Relaxed point defects in AlSi3Ru4 (P4/mmm)

Each is one defect in a periodic cell, named by the atoms that it adds and removes. Nearby atoms may have rearranged, and its site needn't be the most stable one. Unless it was free, the lattice is the bulk crystal's, which may come from another functional.

One interstitial H atom (Al2HRu8Si6), relaxed in r2SCAN with the lattice free:
17
Lattice="-2.9272 -2.9272 0 -5.8544 0 0 14.6361 0 -11.8744" pbc="T T T"
Al 8.784 -2.877 -11.867
Al 11.712 -2.877 -11.867
H 13.175 -1.414 -11.867
Ru 10.248 -1.414 -10.287
Ru 7.321 -1.414 -10.169
Si 2.93 -2.877 -8.876
Si 5.857 -2.877 -8.876
Ru 4.393 -1.414 -7.404
Ru 7.321 -1.414 -7.341
Si 0.003 -2.877 -5.93
Si 2.93 -2.877 -5.93
Ru -1.461 -1.414 -4.518
Ru 1.466 -1.414 -4.455
Si -2.925 -2.877 -2.983
Si 0.003 -2.877 -2.983
Ru -1.461 -1.414 -1.69
Ru -4.388 -1.414 -1.572
